Relaxed structures: amorphous Sn37Mg26In23Ga14 oxide

A learned potential made each cell by melting and quenching, and DFT then relaxed it at 0 K.

A cell of the glass, with its volume free (Ga5In9Mg10O59Sn14), relaxed in r2SCAN+rVV10:
97
Lattice="10.7207 0 0 0 10.7207 0 0 0 10.7207" pbc="T T T"
In 9.144 9.293 0.318
In 8.913 5.195 0.578
O 0.352 5.393 0.621
O 4.511 9.487 0.587
Sn 6.615 7.534 0.673
Mg 6.47 3.339 0.826
Sn 9.981 2.181 0.998
Mg 0.711 7.351 1.069
O 6.929 5.433 1.259
O 8.629 7.24 1.266
O 2.595 7.492 1.251
Sn 5.775 0.243 1.366
O 7.141 9.396 1.621
O 4.1 1.401 1.737
Sn 3.308 3.235 1.834
O 1.276 2.739 1.855
O 7.072 1.645 2.031
O 5.085 4.024 2.001
O 10.352 8.802 2.039
O 9.49 3.839 2.244
O 5.501 7.432 2.508
Sn 3.611 8.587 2.467
O 2.539 4.978 2.569
O 10.02 1.056 2.711
Sn 0.626 4.518 2.663
O 2.454 10.17 2.832
Ga 6.202 5.191 3.002
O 5.046 10.043 3.107
O 0.159 6.424 3.204
Sn 9.176 7.538 3.26
In 0.498 10.108 3.315
Ga 6.388 8.835 3.546
In 3.702 0.801 3.928
Ga 7.327 1.901 3.853
O 6.806 3.691 4.111
Mg 3.305 5.723 4.137
O 7.777 6.173 4.055
O 8.106 9.005 4.115
O 3.574 2.854 4.195
O 3.021 7.689 4.239
Ga 10.456 1.912 4.362
O 0.567 3.559 4.496
O 5.093 5.329 4.606
O 10.426 8.625 4.742
O 5.851 1.315 4.843
O 0.943 0.641 4.908
O 8.785 2.284 4.928
Mg 8.495 4.331 5.01
Ga 5.177 3.242 5.129
In 0.994 7.165 5.299
O 5.702 8.636 5.267
O 2.191 5.494 5.748
O 10.078 5.508 5.783
In 6.236 6.598 5.764
O 3.648 10.553 5.849
Mg 3.838 8.517 5.989
In 8.909 9.031 6.214
Mg 5.855 10.515 6.179
Sn 0.879 4.149 6.45
In 1.98 0.612 6.779
O 7.832 4.559 6.916
O 2.131 8.007 6.874
O 7.726 10.425 6.895
O 0.645 2.266 7.033
O 5.153 3.235 6.979
O 7.672 7.378 7.04
O 4.755 6.996 7.18
O 10.235 7.749 7.378
Mg 3.051 6.167 7.488
Sn 9.145 6.053 7.581
O 0.505 10.375 7.928
O 2.543 4.174 7.957
O 5.432 9.8 8.047
O 0.014 4.866 8.192
O 8.206 1.798 8.328
Mg 6.16 7.927 8.39
Sn 1.051 8.457 8.539
O 3.288 1.27 8.568
In 10.221 1.402 8.637
Sn 4.11 3.118 8.681
Sn 7.559 3.612 8.704
Mg 7.205 0 8.775
O 2.104 6.473 9.239
O 8.244 5.525 9.318
O 2.782 9.101 9.329
Sn 4.215 10.43 9.475
O 5.799 3.596 9.636
Sn 1.369 4.578 9.733
O 7.513 8.813 9.772
O 0.278 2.822 10.025
O 5.338 7.093 9.994
O 5.851 0.797 10.133
O 10.715 8.212 10.167
Mg 3.471 7.476 10.279
O 3.098 3.708 10.48
O 9.643 0.539 10.567
O 8.316 3.208 10.715

A cell of the glass, with its volume free (Ga5In9Mg10O61Sn15), relaxed in r2SCAN+rVV10:
100
Lattice="10.8142 0 0 0 10.8142 0 0 0 10.8142" pbc="T T T"
O 7.272 1.722 0.114
O 1.839 5.091 0.173
In 0.256 1.747 0.422
O 6.897 4.703 0.367
O 7.126 9.358 0.589
Mg 8.138 0.223 0.868
Sn 8.775 5.175 1.033
O 9.884 3.424 1.116
O 4.538 7.429 1.088
In 5.899 2.73 1.206
O 4.169 4.388 1.493
Sn 2.992 8.661 1.462
O 4.668 1.067 1.593
O 9.942 7.891 1.684
Mg 5.551 5.958 1.832
O 0.951 0.496 1.874
O 7.449 6.691 1.882
Sn 2.238 5.113 2.187
Sn 8.01 8.614 2.332
O 1.561 3.15 2.364
O 2.045 7.214 2.473
In 2.684 1.297 2.633
O 8.741 10.401 2.63
O 0.318 5.465 2.784
O 6.526 3.303 3.021
O 8.758 4.747 2.979
O 3.295 9.928 3.036
Sn 10.485 3.534 3.095
Mg 5.292 0.076 3.303
Mg 10.496 0.089 3.361
Sn 0.115 7.389 3.4
O 6.264 9.059 3.429
O 9.39 1.96 3.628
O 5.687 5.814 3.824
Mg 4.786 3.871 3.854
O 4.114 1.95 3.95
O 3.105 4.91 3.973
Sn 7.64 6.039 4.101
O 8.929 7.567 4.056
O 0.577 9.164 4.152
Sn 7.669 2.715 4.528
O 1.466 0.713 4.552
O 6.666 0.847 4.776
O 0.329 3.683 5.026
O 3.472 7.923 4.952
Sn 2.36 9.661 5
Ga 2.883 6.186 5.236
In 5.505 8.31 5.179
O 8.199 4.598 5.395
O 1.019 6.559 5.359
Ga 1.261 2.213 5.594
O 5.784 3.346 5.556
O 4.162 10.332 5.73
In 4.62 1.645 5.922
Mg 10.113 5.161 5.976
O 6.876 6.89 5.983
O 8.489 2.119 6.257
Sn 7.593 0.306 6.517
In 5.997 5.081 6.555
O 4.026 5.807 6.643
O 2.801 2.293 6.652
O 9.686 6.957 6.729
O 6.54 9.34 6.871
Ga 0.564 7.531 7.005
O 1.671 9.043 7.049
O 9.141 9.961 6.983
O 0.353 1.608 7.106
O 5.956 1.022 7.571
In 8.139 7.959 7.582
Mg 4.836 10.086 7.598
Ga 9.707 2.605 7.683
O 10.081 4.402 7.73
O 6.88 4.274 8.278
Mg 3.386 6.487 8.327
O 1.359 6.56 8.421
O 8.603 1.282 8.516
Sn 1.924 1.881 8.476
O 3.48 0.371 8.605
O 2.322 3.986 8.62
O 4.121 8.404 8.557
Sn 9.859 10.484 8.857
In 6.794 2.31 9.028
O 1.005 0.062 9.113
O 9.679 8.532 9.103
Sn 2.439 9.445 9.109
O 6.832 7.206 9.161
Sn 0.51 4.846 9.275
O 0.116 2.763 9.417
Ga 6.368 5.473 9.569
O 4.521 5.556 9.617
O 4.935 2.68 10.014
Sn 3.441 3.996 10.336
O 9.918 5.884 10.375
In 5.574 8.436 10.394
Mg 4.058 0.909 10.545
O 2.44 2.094 10.549
Mg 10.57 7.796 10.671
O 1.643 8.442 10.689
O 9.775 0.16 10.754
O 3.853 9.8 10.803

A cell of the glass, with its volume free (Ga6In8Mg10O59Sn14), relaxed in r2SCAN+rVV10:
97
Lattice="10.6361 0 0 0 10.6361 0 0 0 10.6361" pbc="T T T"
O 4.114 8.188 0.12
O 9.027 10.571 0.198
Ga 7.459 1.172 0.371
Mg 10.586 3.241 0.422
O 6.455 10.057 0.398
O 3.09 10.539 0.498
O 8.6 2.706 0.647
Mg 8.107 8.645 0.688
O 0.999 1.487 0.843
O 6.523 7.219 0.837
O 9.472 6.764 0.999
O 0.755 8.755 1.233
O 3.777 2.515 1.251
Mg 7.748 5.701 1.333
Sn 2.676 4.414 1.713
Sn 10.4 0.078 1.797
Mg 4.67 7.061 1.755
O 2.39 6.499 1.863
O 6.56 1.542 2.001
O 0.419 4.595 2.088
O 4.514 5.053 2.139
Sn 0.465 6.822 2.128
Sn 2.658 1.054 2.188
Mg 5.461 3.304 2.432
O 8.828 9.477 2.408
In 5.744 10.227 2.366
O 7.37 4.26 2.621
Mg 8.135 2.467 2.758
O 9.973 1.859 2.904
O 5.242 8.339 3.146
O 1.266 10.605 3.147
O 2.177 2.866 3.169
O 7.925 6.893 3.309
O 4.039 0.286 3.393
Sn 0.282 3.444 3.809
O 0.03 7.349 4.024
Ga 7.942 5.242 4.052
Sn 8.937 8.41 4.089
O 4.856 2.758 4.271
O 6.567 10.435 4.348
O 1.758 4.965 4.55
O 9.627 4.743 4.725
O 8.214 2.274 4.789
Mg 0.695 0.364 4.947
Ga 5.677 8.631 4.913
O 9.681 9.995 5.005
Sn 5.004 0.928 5.115
In 3.006 3.272 5.247
Mg 3.157 6.29 5.157
O 6.778 4.796 5.346
O 0.865 2.348 5.469
O 7.513 8.408 5.637
In 8.106 0.42 5.742
O 4.878 7.128 5.756
In 0.342 5.94 5.89
O 4.64 9.755 6.064
Ga 7.489 3.249 6.169
O 3.753 4.826 6.392
O 2.014 7.217 6.38
O 1.473 10.148 6.417
O 3.794 1.761 6.537
O 6.448 1.479 6.576
Sn 5.584 5.502 6.784
O 9.975 7.436 7.239
O 8.877 3.556 7.336
Mg 4.318 8.224 7.394
Mg 2.901 0.274 7.503
In 0.276 2.826 7.548
O 1.071 4.728 7.469
Sn 1.117 8.573 7.494
Sn 8.026 8.295 7.602
O 6.319 3.834 7.653
O 7.162 6.446 7.674
O 8.633 10.217 7.7
Sn 5.278 2.185 8.148
O 1.686 1.538 8.374
O 4.561 6.292 8.501
O 2.916 9.084 8.462
O 5.965 8.621 8.583
In 2.723 5.109 8.687
O 4.422 0.557 8.945
O 3.961 3.386 9.008
Ga 9.791 0.154 9.111
O 9.801 1.953 9.099
O 0.41 9.442 9.201
Sn 8.226 3.499 9.313
O 6.875 1.938 9.409
O 1.493 7.01 9.389
In 10.084 6.536 9.548
O 8.391 7.821 9.517
Sn 6.299 6.728 9.559
O 9.898 4.545 9.714
Ga 5 9.686 9.901
In 2.757 1.977 10.038
O 7.133 4.992 10.173
Sn 2.181 8.769 10.415
O 1.908 4.089 10.512

A cell of the glass, with its volume free (Ga5In9Mg10O59Sn14), relaxed in r2SCAN+rVV10:
97
Lattice="10.6644 0 0 0 10.6644 0 0 0 10.6644" pbc="T T T"
O 7.447 2.19 0.052
O 3.997 8.84 0.131
O 10.546 1.31 0.244
O 9.812 4.088 0.191
O 7.373 8.105 0.309
Sn 0.779 3.008 0.545
In 5.928 9.671 0.575
In 3.915 1.985 0.751
O 8.105 5.733 0.784
In 1.166 10.5 0.99
O 7.932 10.49 1.148
O 4.798 6.322 1.291
Sn 9.096 8.757 1.449
O 1.106 4.798 1.466
Ga 9.894 5.536 1.563
O 5.33 0.813 1.678
O 3.92 3.905 1.717
O 2.051 1.806 1.817
O 10.501 7.303 1.83
Sn 6.634 6.758 1.86
Mg 3.662 8.007 1.868
Sn 7.225 1.533 2.033
O 5.529 8.59 2.514
O 2.335 9.603 2.485
O 6.913 3.399 2.558
O 9.086 2.094 2.8
O 10.288 9.837 2.798
Sn 2.485 4.771 2.892
O 8.03 7.944 2.918
Mg 5.362 4.22 3.239
O 9.353 5.236 3.316
O 2.504 6.888 3.284
In 2.994 0.856 3.541
O 6.671 5.815 3.628
In 0.787 8.199 3.705
O 7.169 0.417 3.929
Sn 8.389 3.688 4.046
O 1.242 3.863 4.064
In 9.539 0.613 4.166
O 4.388 2.429 4.261
O 3.937 4.985 4.307
Sn 6.217 9.135 4.345
Ga 8.356 6.743 4.414
O 4.494 10.482 4.492
O 1.372 1.173 4.846
Ga 3.622 6.698 4.843
O 10.188 7.224 5.176
O 6.868 3.093 5.272
O 4.788 7.957 5.338
Sn 5.753 1.344 5.352
O 9.52 2.562 5.402
O 7.56 8.163 5.423
O 1.882 9 5.571
Sn 0.821 3.086 5.805
O 8.374 5.34 5.753
Mg 4.255 3.741 5.867
O 9.778 10.5 6.029
Mg 4.034 9.579 6.177
O 6.125 10.249 6.321
Sn 1.089 0.033 6.52
O 2.81 6.426 6.504
O 5.306 5.189 6.687
O 2.592 3.513 6.811
O 0.179 4.584 6.966
Sn 9.733 6.271 7.022
O 5.126 2.256 7.078
In 7.097 4.313 7.099
Ga 1.778 7.916 7.166
Mg 7.384 9.019 7.239
Mg 9.189 1.486 7.268
O 3.085 0.283 7.354
O 0.567 1.765 7.425
Sn 4.642 6.681 7.781
O 3.519 8.448 7.831
O 8.866 7.9 8.045
O 0.949 9.441 8.098
O 7.854 2.728 8.248
In 1.817 5.033 8.231
O 0.685 6.832 8.185
In 3.066 2.171 8.337
O 6.172 7.765 8.268
O 8.548 5.367 8.473
O 8.688 10.63 8.525
Ga 9.907 9.232 8.753
Mg 6.11 1.84 8.854
O 3.523 5.788 9.148
Sn 3.695 9.904 9.17
O 5.522 0.023 9.385
Mg 7.487 6.848 9.38
O 1.868 3.429 9.627
O 6.298 5.039 9.601
O 4.58 2.841 9.699
Sn 7.985 4.064 10.04
O 2.634 0.63 10.133
Mg 8.815 0.772 10.28
Mg 4.561 4.872 10.55
O 10.265 9.357 10.587

A cell of the glass, with its volume free (Ga5In9Mg10O59Sn14), relaxed in r2SCAN+rVV10:
97
Lattice="10.6558 0 0 0 10.6558 0 0 0 10.6558" pbc="T T T"
Mg 1.594 1.097 0.165
O 7.912 3.953 0.301
O 0.696 8.039 0.292
Sn 4.109 9.875 0.315
O 5.415 5.045 0.438
O 10.598 5.261 0.403
O 8.245 9.565 0.445
O 2.657 5.642 0.713
Ga 7.08 5.842 0.871
Mg 9.746 7.019 0.966
O 6.151 7.525 1.01
O 3.619 0.953 1.331
O 9.19 1.624 1.273
O 1.498 2.701 1.334
O 3.437 8.329 1.427
Mg 4.34 6.466 1.504
O 5.668 10.231 1.609
O 6.327 2.542 1.736
O 1.153 10.513 1.721
Sn 1.212 4.611 1.811
Sn 8.282 3.209 2.171
Sn 1.54 8.49 2.16
Sn 7.144 8.995 2.163
O 8.608 7.691 2.366
O 7.559 5.085 2.528
In 9.936 0.169 2.694
Sn 5.162 1.247 2.669
O 10.086 4.013 2.848
O 0.551 6.679 2.752
In 2.142 1.504 2.974
O 7.973 10.555 3.153
O 4.797 5.888 3.395
O 3.881 2.56 3.523
O 2.103 4.685 3.61
O 0.181 9.159 3.668
O 5.999 8.47 3.878
O 0.305 1.486 4.025
Mg 9.642 7.608 3.957
O 2.601 7.812 3.975
O 8.213 2.635 4.17
Ga 4.407 7.507 4.222
In 6.772 5.481 4.315
O 2.635 0.029 4.423
O 5.651 0.644 4.467
Ga 1.431 6.234 4.519
Sn 10.135 3.146 4.676
In 3.852 4.235 4.749
Mg 7.557 0.751 4.925
O 8.156 6.888 5.08
In 1.237 9.466 5.481
O 0.314 4.72 5.579
O 0.173 7.329 5.596
O 5.747 4.366 5.691
O 8.438 9.673 5.666
Sn 6.933 8.399 5.757
In 4.143 10.652 5.776
O 2.681 5.888 5.95
O 5.261 7.101 5.903
O 9.826 2.389 6.53
O 3.002 3.357 6.548
O 8.253 4.902 6.67
O 2.903 9.035 6.666
O 5.721 9.624 6.737
O 7.076 1.471 6.787
Sn 9.508 6.585 7.034
O 0.419 10.581 7.114
Sn 1.515 4.58 7.237
Mg 9.382 9.646 7.333
Sn 8.075 3.029 7.383
In 6.256 5.592 7.396
In 3.586 7.275 7.363
O 4.322 1.001 7.628
O 7.576 7.423 7.594
Ga 0.102 1.532 8.032
Ga 3.353 2.427 8.13
Sn 6.139 0.286 8.191
O 10.474 5.24 8.248
O 10.242 8.1 8.203
O 1.494 2.703 8.497
O 6.698 3.914 8.58
O 2.403 5.817 8.582
O 8.017 10.185 8.593
O 4.957 6.494 8.71
O 9.205 2.471 8.998
Mg 0.825 9.321 9.34
O 5.451 9.475 9.498
O 4.155 3.218 9.574
In 7.227 8.244 9.649
O 10.601 0.44 9.686
Mg 9.37 4.504 9.786
Mg 3.852 5.168 9.807
O 2.539 10.26 9.824
O 6.662 1.393 9.853
Mg 1.223 6.327 10.038
Sn 8.636 0.709 10.22
O 8.301 6.505 10.256
Sn 6.031 3.229 10.409

A cell of the glass, with its volume free (Ga6In8Mg10O59Sn14), relaxed in r2SCAN+rVV10:
97
Lattice="10.698 0 0 0 10.698 0 0 0 10.698" pbc="T T T"
O 8.187 3.676 0.236
O 6.718 6.33 0.189
O 3.086 4.389 0.308
Sn 3.661 8.468 0.345
Sn 4.781 5.546 0.383
In 7.423 8.248 0.47
Sn 0.428 8.791 0.455
O 0.264 4.467 0.563
Mg 1.775 5.76 0.851
Ga 5.579 10.561 0.926
O 6.116 1.651 0.952
O 1.859 7.655 1.117
O 3.764 10.261 1.309
O 9.226 1.124 1.425
O 9.1 6.009 1.516
O 9.398 8.648 1.527
O 1.397 2.304 1.587
Mg 7.406 5.074 1.57
O 4.494 7.187 1.672
In 9.765 3.093 1.92
O 5.594 4.462 1.888
O 6.497 9.372 2.035
O 0.896 10.133 1.968
O 2.388 5.214 2.58
Sn 5.923 2.678 2.748
In 2.59 0.236 2.922
In 9.689 10.315 2.886
O 7.874 3.65 2.974
O 3.954 2.221 3.1
Mg 9.717 7.047 3.079
Sn 2.14 3.328 3.151
Mg 5.039 8.263 3.173
O 0.135 3.753 3.61
O 6.845 1.119 3.771
O 4.166 9.922 4.015
Ga 2.515 6.136 4.129
O 0.857 6.974 4.206
O 8.263 6.32 4.292
O 9.525 8.706 4.358
O 9.853 0.964 4.462
O 1.999 1.681 4.524
O 4.029 7.055 4.562
O 5.765 3.502 4.654
Sn 7.377 4.639 4.755
O 6.233 8.499 4.754
O 1.584 9.785 4.895
Sn 5.858 10.546 4.939
O 2.754 4.339 4.951
Mg 4.052 2.649 5.221
Mg 8.171 1.479 5.26
Ga 10.429 3.719 5.368
O 8.616 3.407 5.733
In 8.044 7.991 5.697
Sn 0.44 8.297 5.671
Sn 0.666 0.712 5.831
Mg 3.255 10.115 5.89
O 4.585 0.916 6.052
O 6.441 5.667 6.25
Sn 5.141 7.385 6.218
O 7.349 10.661 6.306
O 0.39 5.09 6.354
O 0.091 2.43 6.708
O 10.489 9.914 6.887
In 2.442 4.684 6.995
O 9.634 7.501 6.973
O 4.127 8.872 7.063
O 4.049 3.302 7.176
O 1.566 7.326 7.152
O 2.213 0.484 7.263
O 4.125 6.013 7.393
O 6.72 8.064 7.365
Sn 5.56 4.541 7.701
Mg 3.979 1.485 7.949
O 7.117 3.319 7.936
In 9.275 3.035 8.101
Sn 0.094 6.185 8.058
Mg 3.084 7.749 8.285
In 6.533 9.968 8.34
Mg 9.674 8.993 8.449
O 9.283 5.059 8.746
O 1.479 4.803 8.823
Ga 1.752 0.155 9.039
O 5.582 1.05 8.974
O 8.293 1.397 9.137
O 2.718 1.642 9.571
O 10.688 2.288 9.601
O 2.373 9.184 9.589
O 8.153 9.405 9.582
O 5.424 4.155 9.671
O 10.461 7.436 9.681
Sn 6.711 2.514 9.84
O 0.056 10.279 9.765
O 3.753 6.836 9.869
O 5.466 9.262 10.224
Ga 9.59 0.936 10.339
Sn 1.669 3.163 10.347
Ga 9.37 5.223 10.58
